Relaxed crystal structures

HfH2 (I4/mmm), relaxed in r2SCAN:
{"group": "I4/mmm", "cell": {"a": 3.465, "c": 4.308}, "sites": [["Hf", "2a", 0, 0, 0], ["H", "4d", 0, 0.5, 0.25]]}

HfH3 (Fm-3m), relaxed in r2SCAN:
{"group": "Fm-3m", "cell": {"a": 4.76}, "sites": [["Hf", "4a", 0, 0, 0], ["H", "8c", 0.25, 0.25, 0.25], ["H", "4b", 0.5, 0.5, 0.5]]}

Hf4H7 (P-43m), relaxed in r2SCAN:
{"group": "P-43m", "cell": {"a": 4.686}, "sites": [["Hf", "4e", 0.2445, 0.2445, 0.2445], ["H", "1b", 0.5, 0.5, 0.5], ["H", "3c", 0, 0.5, 0.5], ["H", "3d", 0.5, 0, 0]]}

Hf4H7 (P-42m), no spin, relaxed in r2SCAN:
{"group": "P-42m", "cell": {"a": 4.805, "c": 4.45}, "sites": [["Hf", "4n", 0.2448, 0.2448, 0.2453], ["H", "1b", 0.5, 0.5, 0.5], ["H", "1c", 0, 0, 0.5], ["H", "1d", 0.5, 0.5, 0], ["H", "2e", 0.5, 0, 0], ["H", "2f", 0.5, 0, 0.5]]}

HfH2 (Pnma), relaxed in r2SCAN:
{"group": "Pnma", "cell": {"a": 5.549, "b": 3.05, "c": 6.002}, "sites": [["Hf", "4c", 0.2647, 0.25, 0.1078], ["H", "4c", 0.3919, 0.25, 0.423], ["H", "4c", 0.9483, 0.25, 0.683]]}

HfH (P63/mmc), relaxed in r2SCAN:
{"group": "P6_3/mmc", "cell": {"a": 3.195, "c": 5.285}, "sites": [["Hf", "2c", "1/3", "2/3", 0.25], ["H", "2a", 0, 0, 0]]}
